Relaxed structures from a DFT study of Rh substituting for Al at the asymmetric 52.2° grain boundary (3 -4 0)/(2 -11 10) (Σ75) in CsCl-type RhAl

They can include metastable forms and reference structures, such as a clean host or a free molecule. Learned potentials proposed many of the starting structures, and made any amorphous part.

A form of the boundary (Al141Rh173), relaxed in r2SCAN:
314
Lattice="8.9356 0 -0.0003 -2.9785 14.8927 -0.011 -5.7732 5.9231 31.8332" pbc="T T T"
Rh 0 0 0
Rh -0.006 14.872 -0.012
Rh 2.984 14.89 0.005
Al -1.471 12.808 0.297
Al 1.516 12.804 0.295
Al 4.496 12.809 0.309
Rh 0.031 10.708 0.57
Rh 3.009 10.716 0.586
Rh 5.981 10.711 0.58
Al -1.495 8.624 0.943
Al 1.506 8.621 0.978
Al 4.468 8.626 0.956
Rh -0.013 6.548 1.195
Rh 2.955 6.552 1.177
Rh 5.934 6.559 1.159
Al 1.452 4.49 1.495
Al 4.424 4.492 1.483
Al 7.425 4.485 1.498
Rh 2.939 2.375 1.746
Rh -0.02 2.379 1.758
Rh 5.947 2.367 1.755
Al -1.474 15.174 2.111
Al 1.508 15.164 2.09
Al 4.476 15.18 2.127
Rh -2.94 13.102 2.334
Rh 0.039 13.09 2.316
Rh 3.018 13.099 2.343
Al -1.441 10.977 2.623
Al 1.552 10.969 2.665
Al 4.506 10.971 2.657
Rh -0.013 8.922 3.003
Rh 2.983 8.928 3.046
Rh 5.956 8.939 3.022
Al -1.567 6.872 3.292
Al 4.432 6.879 3.306
Rh 2.905 4.778 3.517
Rh 5.907 4.767 3.491
Al 1.442 6.895 3.479
Rh -0.053 4.765 3.563
Al 4.414 2.643 3.717
Al 7.465 2.643 3.861
Al 1.392 2.69 3.869
Rh 0.04 15.438 4.109
Rh -2.946 15.464 4.139
Rh 2.991 15.45 4.181
Al -1.354 13.372 4.475
Al 1.572 13.361 4.456
Al 4.534 13.391 4.455
Rh -2.865 11.334 4.604
Rh 0.072 11.295 4.579
Rh 3.091 11.298 4.634
Rh 5.835 7.097 5.362
Rh -0.309 7.18 5.384
Rh 3.065 7.175 5.397
Rh 1.424 9.153 5.483
Al -1.564 4.992 5.608
Rh 2.969 2.833 5.693
Rh 5.805 2.95 5.663
Al 4.251 5.022 5.657
Al -1.793 9.239 5.795
Rh 1.421 5.155 5.863
Rh 4.448 9.387 5.947
Rh -0.089 2.751 6.012
Rh -2.784 13.786 6.419
Al -1.13 15.725 6.447
Rh 3.11 13.424 6.531
Rh 0.248 13.654 6.488
Al 4.394 15.583 6.457
Al 1.59 11.27 6.629
Al 4.992 11.703 6.74
Rh -1.249 11.498 6.828
Rh 1.829 15.799 7.129
Rh 5.752 5.36 7.529
Al 6.821 2.938 7.747
Al 1.629 3.685 7.733
Al 0.839 7.019 7.651
Al 4.815 7.87 7.845
Rh 4.13 3.386 7.878
Rh -0.56 4.888 7.852
Rh 3.109 5.979 7.939
Rh 2.511 8.814 7.945
Rh -0.063 9.51 7.868
Rh -1.69 7.48 8.057
Rh -2.923 10.133 8.409
Rh 3.362 11.209 8.361
Rh -2.563 15.72 8.394
Rh 0.684 11.996 8.732
Al -1.655 12.986 8.668
Rh 4.875 13.362 8.908
Al 2.342 13.875 8.868
Rh -0.004 14.75 9.168
Rh 3.938 15.933 9.359
Al 1.601 16.62 9.52
Rh 2.146 2.442 9.716
Al -0.303 3.086 9.653
Rh 6.112 3.863 9.866
Al 3.606 4.543 9.921
Rh 1.168 5.229 9.981
Al -1.355 5.921 9.982
Al 2.617 7.318 10.031
Rh 5.108 6.586 10.082
Rh 0.127 7.987 10.216
Al 1.567 10.081 10.173
Al -2.348 8.666 10.268
Rh 4.052 9.366 10.381
Al -3.457 11.486 10.524
Rh -0.971 10.78 10.587
Rh 2.988 12.199 10.853
Al 0.499 12.929 10.962
Rh -1.967 13.596 11.077
Al -4.412 14.258 11.175
Rh 2.044 14.949 11.349
Al -0.44 15.622 11.439
Rh -2.902 16.324 11.5
Al 3.588 17.025 11.605
Rh 4.102 2.858 11.793
Al 1.598 3.558 11.819
Rh -0.865 4.252 11.932
Al 5.579 4.968 12.018
Rh 3.104 5.664 12.122
Al 0.612 6.359 12.128
Rh -1.872 7.037 12.265
Al 4.564 7.748 12.276
Rh 2.072 8.43 12.403
Al -0.4 9.139 12.428
Rh -2.903 9.802 12.611
Al 3.549 10.482 12.631
Rh 1.059 11.181 12.812
Al -1.429 11.864 12.839
Rh -3.908 12.549 13.034
Al 2.554 13.233 13.131
Rh 0.061 13.944 13.282
Al -2.417 14.64 13.345
Rh -4.889 15.334 13.482
Al 1.576 16.034 13.581
Rh -0.904 16.741 13.689
Al -3.374 17.423 13.733
Rh 6.069 3.249 13.889
Al 3.577 3.963 13.972
Rh 1.101 4.657 14.064
Al -1.383 5.356 14.144
Rh 5.07 6.061 14.257
Al 2.572 6.772 14.326
Rh 0.096 7.447 14.423
Al -2.39 8.148 14.506
Rh 4.06 8.825 14.61
Al 1.576 9.513 14.692
Rh -0.906 10.201 14.808
Al -3.387 10.884 14.904
Rh 3.063 11.567 15.024
Al 0.583 12.245 15.116
Rh -1.905 12.947 15.221
Al -4.381 13.631 15.318
Rh 2.064 14.335 15.433
Al -0.414 15.032 15.538
Rh -2.896 15.733 15.624
Al -5.374 16.434 15.726
Rh 1.076 17.144 15.831
Al -1.398 17.842 15.908
Rh -0.893 3.648 16.007
Al 5.557 4.359 16.112
Rh 3.079 5.059 16.213
Al 0.597 5.761 16.3
Rh -1.881 6.457 16.405
Al 4.564 7.161 16.519
Rh 2.088 7.845 16.616
Al -0.4 8.547 16.722
Rh -2.881 9.225 16.814
Al 3.57 9.908 16.934
Rh 1.089 10.591 17.03
Al -1.394 11.279 17.146
Rh -3.878 11.967 17.227
Al 2.573 12.644 17.331
Rh 0.087 13.345 17.415
Al -2.39 14.021 17.512
Rh -4.888 14.731 17.581
Al 1.566 15.436 17.694
Rh -0.918 16.135 17.773
Al -3.394 16.829 17.866
Rh -5.886 17.543 17.948
Al 3.556 3.369 18.105
Rh 1.086 4.052 18.148
Al -1.394 4.758 18.257
Rh 5.071 5.458 18.355
Al 2.599 6.152 18.493
Rh 0.122 6.848 18.556
Al -2.372 7.559 18.706
Rh 4.091 8.243 18.804
Al 1.612 8.928 18.998
Rh -0.876 9.611 19.026
Al -3.366 10.31 19.207
Rh 3.086 10.99 19.227
Al 0.583 11.654 19.41
Rh -1.889 12.363 19.434
Al -4.381 13.045 19.561
Rh 2.055 13.755 19.572
Al -0.43 14.433 19.71
Rh -2.921 15.128 19.716
Al -5.396 15.824 19.819
Rh 1.048 16.54 19.906
Al -1.415 17.235 20.019
Rh -3.919 17.935 20.044
Al -3.405 3.767 20.233
Rh 3.085 4.468 20.338
Al 0.623 5.17 20.398
Rh -1.861 5.843 20.489
Al 4.595 6.535 20.663
Rh 2.15 7.197 20.76
Al -0.316 7.863 20.876
Rh -2.805 8.593 20.985
Al 3.64 9.306 21.314
Rh 1.153 10.012 21.25
Rh -3.869 11.427 21.456
Al 2.531 12.126 21.57
Rh 0.056 12.805 21.622
Al -1.385 10.711 21.665
Al -2.434 13.474 21.807
Rh -4.925 14.206 21.756
Al 1.538 14.871 21.856
Rh -0.986 15.563 21.857
Al -3.423 16.25 21.917
Rh -5.929 16.929 21.972
Rh -1.964 18.35 22.122
Al 0.486 17.706 22.185
Al -1.418 4.172 22.318
Rh -3.756 4.859 22.479
Rh 0.187 6.042 22.67
Rh -4.692 7.43 22.929
Al -2.159 6.917 22.97
Rh -0.501 8.796 23.105
Al 1.838 7.806 23.17
Rh 2.745 5.072 23.444
Rh 3.106 10.66 23.428
Rh -3.18 9.584 23.476
Rh 1.872 13.312 23.781
Rh -2.328 11.978 23.892
Rh -2.927 14.813 23.899
Rh 0.246 11.282 23.969
Al -4.632 12.922 23.992
Rh 0.742 15.904 23.986
Rh -3.947 17.406 23.959
Al -1.446 17.107 24.104
Al -6.639 17.855 24.091
Al -0.656 13.774 24.186
Rh -5.57 15.432 24.309
Rh -1.646 4.993 24.709
Rh 1.431 9.295 25.009
Al -4.809 9.089 25.097
Al -1.407 9.523 25.209
Rh -2.927 7.368 25.306
Al 1.312 5.067 25.39
Al -4.212 5.209 25.381
Rh 2.967 7.006 25.419
Rh -0.065 7.138 25.35
Rh 0.272 18.042 25.826
Rh -4.266 11.405 25.89
Al 1.976 11.553 26.043
Rh -1.238 15.637 25.975
Rh -2.787 17.96 26.145
Al -4.068 15.77 26.181
Al 1.747 15.8 26.229
Rh -5.622 17.842 26.175
Rh -1.241 11.639 26.355
Rh -2.883 13.617 26.441
Rh 0.492 13.612 26.454
Rh -5.653 13.695 26.475
Rh -2.909 9.494 27.203
Rh 3.047 9.458 27.233
Rh 0.111 9.497 27.258
Al -4.352 7.401 27.383
Al -1.389 7.431 27.382
Al 1.537 7.42 27.363
Rh -2.808 5.342 27.657
Rh 3.128 5.328 27.698
Rh 0.143 5.354 27.728
Al -7.282 18.149 27.977
Al -1.21 18.102 27.968
Al -4.231 18.149 28.12
Rh -5.724 16.026 28.347
Rh -2.722 16.014 28.321
Rh 0.236 16.027 28.275
Al -1.26 13.897 28.358
Al -4.25 13.913 28.532
Al 1.75 13.921 28.545
Rh -5.773 11.853 28.816
Rh -2.8 11.864 28.792
Rh 0.196 11.87 28.835
Al -4.323 9.821 29.181
Al -1.369 9.824 29.173
Al 1.624 9.815 29.214
Rh -2.835 7.693 29.495
Rh 0.143 7.702 29.522
Rh 3.122 7.69 29.504
Al -4.294 5.612 29.711
Al -1.325 5.628 29.748
Al 1.657 5.618 29.726
Rh -5.764 18.425 30.083
Rh -2.756 18.417 30.092
Rh 0.203 18.414 30.079
Al -7.243 16.307 30.34
Al -1.269 16.302 30.342
Al -4.241 16.3 30.355
Rh 0.196 14.244 30.643
Rh -5.752 14.233 30.679
Rh -2.772 14.24 30.661
Al -4.285 12.166 30.882
Al -1.323 12.171 30.859
Al 1.678 12.169 30.895
Rh -5.798 10.081 31.258
Rh -2.826 10.076 31.252
Rh 0.152 10.084 31.268
Al -4.313 7.983 31.529
Al -1.333 7.988 31.543
Al 1.653 7.984 31.541

A form of the boundary (Al141Rh173), relaxed in r2SCAN:
314
Lattice="8.9356 0 0.0032 -2.9785 14.8927 -0.0129 -5.7851 5.9283 31.8299" pbc="T T T"
Rh 0 0 0
Rh 0.006 14.871 -0.015
Rh 2.984 14.889 0.006
Al -1.471 12.808 0.297
Al 1.516 12.804 0.295
Al 4.496 12.809 0.309
Rh 0.03 10.708 0.571
Rh 3.008 10.716 0.586
Rh 5.981 10.711 0.58
Al -1.495 8.624 0.943
Al 1.506 8.621 0.979
Al 4.468 8.626 0.956
Rh -0.013 6.548 1.195
Rh 2.955 6.552 1.177
Rh 5.934 6.559 1.158
Al 1.452 4.49 1.495
Al 4.424 4.492 1.482
Al 7.426 4.485 1.497
Rh 2.939 2.375 1.745
Rh -0.02 2.378 1.758
Rh 5.947 2.368 1.754
Al -1.474 15.175 2.111
Al 1.508 15.164 2.09
Al 4.476 15.18 2.127
Rh -2.94 13.102 2.33
Rh 0.039 13.09 2.316
Rh 3.018 13.099 2.343
Al -1.442 10.978 2.623
Al 1.552 10.968 2.666
Al 4.506 10.971 2.658
Rh -0.014 8.922 3.004
Rh 2.983 8.928 3.046
Rh 5.956 8.939 3.023
Al -1.567 6.871 3.288
Al 4.433 6.88 3.307
Rh 2.906 4.778 3.516
Rh 5.907 4.766 3.49
Al 1.444 6.895 3.479
Rh -0.052 4.765 3.563
Al 4.415 2.644 3.716
Al 7.465 2.643 3.86
Al 1.393 2.69 3.87
Rh 0.04 15.438 4.109
Rh -2.946 15.465 4.136
Rh 2.991 15.45 4.181
Al -1.355 13.374 4.475
Al 1.571 13.362 4.456
Al 4.533 13.391 4.455
Rh -2.864 11.335 4.601
Rh 0.072 11.297 4.58
Rh 3.091 11.297 4.635
Rh 5.839 7.096 5.362
Rh -0.306 7.172 5.383
Rh 3.067 7.178 5.398
Rh 1.419 9.153 5.486
Al -1.565 4.989 5.604
Rh 2.972 2.831 5.692
Rh 5.804 2.95 5.662
Al 4.251 5.023 5.657
Al -1.778 9.239 5.775
Rh 1.425 5.154 5.862
Rh 4.459 9.386 5.941
Rh -0.089 2.751 6.008
Rh -2.786 13.786 6.415
Al -1.134 15.725 6.443
Rh 3.109 13.425 6.532
Rh 0.245 13.655 6.488
Al 4.394 15.584 6.458
Al 1.589 11.271 6.629
Al 4.988 11.703 6.739
Rh -1.251 11.497 6.829
Rh 1.828 15.8 7.129
Rh 5.754 5.361 7.529
Al 0.842 7.023 7.65
Al 6.823 2.941 7.746
Al 1.63 3.684 7.733
Rh -0.557 4.892 7.845
Al 4.816 7.871 7.843
Rh 4.13 3.387 7.878
Rh 3.111 5.98 7.939
Rh 2.515 8.818 7.942
Rh -0.062 9.513 7.871
Rh -1.688 7.483 8.052
Rh -2.924 10.135 8.406
Rh 3.36 11.212 8.363
Rh -2.561 15.72 8.391
Rh 0.683 11.999 8.733
Al -1.655 12.99 8.663
Rh 4.875 13.363 8.909
Al 2.342 13.877 8.868
Rh -0.003 14.752 9.169
Rh 3.94 15.935 9.357
Al 1.602 16.622 9.519
Al -0.303 3.089 9.648
Rh 2.147 2.443 9.716
Rh 6.113 3.865 9.865
Al 3.606 4.544 9.92
Rh 1.169 5.231 9.981
Al -1.354 5.923 9.976
Al 2.617 7.321 10.029
Rh 5.108 6.588 10.081
Rh 0.127 7.988 10.216
Al 1.567 10.083 10.172
Al -2.347 8.668 10.263
Rh 4.052 9.368 10.381
Al -3.457 11.488 10.52
Rh -0.97 10.782 10.584
Rh 2.989 12.201 10.854
Al 0.499 12.931 10.962
Rh -1.967 13.597 11.074
Al -4.412 14.26 11.171
Rh 2.044 14.951 11.349
Al -0.44 15.624 11.44
Rh -2.902 16.326 11.496
Al 3.589 17.027 11.604
Rh 4.102 2.859 11.793
Al 1.598 3.56 11.818
Rh -0.865 4.254 11.928
Al 5.579 4.97 12.018
Rh 3.104 5.666 12.121
Al 0.613 6.361 12.127
Rh -1.872 7.039 12.261
Al 4.564 7.75 12.276
Rh 2.072 8.431 12.403
Al -0.4 9.14 12.424
Rh -2.903 9.804 12.607
Al 3.549 10.483 12.631
Rh 1.059 11.183 12.812
Al -1.429 11.866 12.836
Rh -3.908 12.551 13.03
Al 2.555 13.235 13.132
Rh 0.062 13.946 13.282
Al -2.416 14.642 13.341
Rh -4.888 15.336 13.479
Al 1.577 16.037 13.58
Rh -0.903 16.743 13.689
Al -3.373 17.425 13.729
Rh 6.069 3.251 13.889
Al 3.577 3.965 13.971
Rh 1.101 4.659 14.064
Al -1.383 5.358 14.14
Rh 5.071 6.063 14.256
Al 2.573 6.773 14.326
Rh 0.096 7.449 14.419
Al -2.39 8.15 14.502
Rh 4.061 8.827 14.61
Al 1.577 9.515 14.692
Rh -0.906 10.203 14.804
Al -3.387 10.886 14.9
Rh 3.064 11.569 15.023
Al 0.583 12.247 15.115
Rh -1.904 12.949 15.218
Al -4.38 13.633 15.315
Rh 2.064 14.337 15.432
Al -0.414 15.034 15.537
Rh -2.896 15.735 15.621
Al -5.374 16.435 15.722
Rh 1.076 17.146 15.83
Al -1.398 17.844 15.905
Rh -0.893 3.65 16.003
Al 5.557 4.36 16.111
Rh 3.079 5.061 16.213
Al 0.597 5.762 16.296
Rh -1.881 6.459 16.401
Al 4.564 7.163 16.519
Rh 2.088 7.847 16.616
Al -0.4 8.549 16.718
Rh -2.88 9.227 16.81
Al 3.57 9.91 16.934
Rh 1.089 10.592 17.029
Al -1.393 11.281 17.142
Rh -3.877 11.969 17.224
Al 2.573 12.646 17.331
Rh 0.087 13.347 17.415
Al -2.389 14.022 17.508
Rh -4.887 14.732 17.577
Al 1.566 15.438 17.694
Rh -0.918 16.137 17.77
Al -3.394 16.831 17.862
Rh -5.886 17.545 17.945
Al 3.557 3.37 18.105
Rh 1.087 4.053 18.145
Al -1.393 4.759 18.253
Rh 5.072 5.46 18.355
Al 2.6 6.154 18.492
Rh 0.122 6.849 18.552
Al -2.371 7.561 18.702
Rh 4.091 8.244 18.804
Al 1.613 8.93 18.998
Rh -0.876 9.613 19.022
Al -3.366 10.312 19.202
Rh 3.086 10.992 19.226
Al 0.583 11.655 19.409
Rh -1.889 12.364 19.43
Al -4.38 13.046 19.558
Rh 2.055 13.756 19.573
Al -0.429 14.435 19.706
Rh -2.921 15.13 19.712
Al -5.396 15.826 19.816
Rh 1.048 16.541 19.906
Al -1.415 17.236 20.015
Rh -3.919 17.936 20.04
Al -3.405 3.769 20.23
Rh 3.085 4.47 20.338
Al 0.623 5.172 20.394
Rh -1.861 5.844 20.485
Al 4.595 6.536 20.662
Rh 2.15 7.198 20.76
Al -0.316 7.865 20.871
Rh -2.805 8.594 20.979
Rh 1.154 10.014 21.25
Al 3.64 9.308 21.313
Rh -3.868 11.428 21.452
Al 2.531 12.128 21.57
Rh 0.057 12.808 21.618
Al -1.384 10.713 21.661
Al -2.434 13.475 21.804
Rh -4.925 14.208 21.753
Al 1.538 14.873 21.857
Rh -0.986 15.565 21.853
Al -3.423 16.252 21.913
Rh -5.929 16.931 21.968
Rh -1.964 18.352 22.118
Al 0.486 17.707 22.185
Al -1.418 4.174 22.314
Rh -3.756 4.861 22.476
Rh 0.187 6.044 22.665
Rh -4.691 7.432 22.925
Al -2.159 6.919 22.965
Rh -0.5 8.797 23.101
Al 1.838 7.806 23.171
Rh 2.744 5.076 23.442
Rh 3.107 10.661 23.427
Rh -3.177 9.584 23.47
Rh 1.872 13.313 23.782
Rh -2.332 11.978 23.892
Rh -2.927 14.816 23.895
Rh 0.245 11.283 23.962
Al -4.633 12.925 23.991
Rh 0.74 15.903 23.988
Rh -3.947 17.408 23.955
Al -1.447 17.112 24.101
Al -6.639 17.854 24.087
Al -0.659 13.773 24.184
Rh -5.57 15.434 24.305
Rh -1.644 4.996 24.705
Rh 1.434 9.299 25.005
Al -4.805 9.093 25.094
Al -1.405 9.525 25.204
Rh -0.062 7.141 25.346
Rh -2.925 7.371 25.302
Al 1.317 5.07 25.391
Al -4.21 5.212 25.375
Rh 2.969 7.01 25.419
Rh 0.272 18.044 25.825
Rh -4.275 11.409 25.892
Rh -1.242 15.642 25.971
Al 1.961 11.557 26.058
Rh -2.789 17.964 26.141
Al -4.068 15.773 26.176
Al 1.749 15.807 26.23
Rh -5.621 17.846 26.171
Rh -1.235 11.642 26.348
Rh -2.883 13.618 26.435
Rh 0.489 13.623 26.451
Rh -5.655 13.7 26.472
Rh -2.907 9.498 27.198
Rh 3.047 9.461 27.233
Rh 0.112 9.499 27.254
Al -4.35 7.405 27.379
Al -1.388 7.434 27.377
Al 1.538 7.422 27.358
Rh -2.808 5.345 27.653
Rh 3.129 5.331 27.698
Rh 0.143 5.357 27.725
Al -1.21 18.105 27.964
Al -7.282 18.153 27.973
Al -4.231 18.152 28.117
Rh -5.723 16.029 28.343
Rh -2.723 16.017 28.317
Rh 0.236 16.031 28.271
Al -1.261 13.9 28.354
Al -4.249 13.916 28.527
Al 1.75 13.925 28.546
Rh -5.773 11.857 28.81
Rh -2.799 11.867 28.787
Rh 0.197 11.874 28.829
Al -4.322 9.824 29.176
Al -1.368 9.827 29.168
Al 1.625 9.818 29.21
Rh -2.834 7.697 29.491
Rh 0.144 7.706 29.518
Rh 3.123 7.694 29.503
Al -4.293 5.615 29.707
Al -1.325 5.632 29.744
Al 1.658 5.621 29.722
Rh -5.764 18.428 30.079
Rh -2.755 18.421 30.088
Rh 0.203 18.417 30.075
Al -7.242 16.31 30.336
Al -1.269 16.306 30.338
Al -4.24 16.304 30.351
Rh 0.196 14.247 30.639
Rh -5.751 14.237 30.675
Rh -2.772 14.244 30.657
Al -4.284 12.17 30.877
Al -1.322 12.175 30.854
Al 1.678 12.172 30.89
Rh -2.825 10.08 31.247
Rh -5.797 10.085 31.253
Rh 0.153 10.088 31.263
Al -4.312 7.987 31.524
Al -1.332 7.992 31.538
Al 1.654 7.988 31.536
